Relaxed crystal structures

Mn2Mo3O8 (P63mc), relaxed in HSE06:
{"group": "P6_3mc", "cell": {"a": 5.76, "c": 10.323}, "sites": [["Mn", "2b", "1/3", "2/3", 0], ["Mn", "2b", "1/3", "2/3", 0.4398], ["Mo", "6c", 0.1449, 0.8551, 0.7026], ["O", "2a", 0, 0, 0.0664], ["O", "2b", "1/3", "2/3", 0.8031], ["O", "6c", 0.1639, 0.8361, 0.3153], ["O", "6c", 0.4877, 0.5123, 0.594]]}

K3Mn2O8 (P21/m), relaxed in HSE06:
{"group": "P2_1/m", "cell": {"a": 7.924, "b": 5.828, "c": 9.847, "beta": 111.63}, "sites": [["K", "2e", 0.1443, 0.25, 0.0425], ["K", "2e", 0.3336, 0.25, 0.4544], ["K", "2e", 0.8003, 0.25, 0.291], ["Mn", "2e", 0.5502, 0.25, 0.8507], ["Mn", "2e", 0.9241, 0.25, 0.6654], ["O", "2e", 0.0713, 0.25, 0.5872], ["O", "2e", 0.4054, 0.25, 0.9251], ["O", "2e", 0.7218, 0.25, 0.5381], ["O", "2e", 0.7475, 0.25, 0.973], ["O", "4f", 0.0502, 0.5235, 0.2322], ["O", "4f", 0.4758, 0.5281, 0.2477]]}
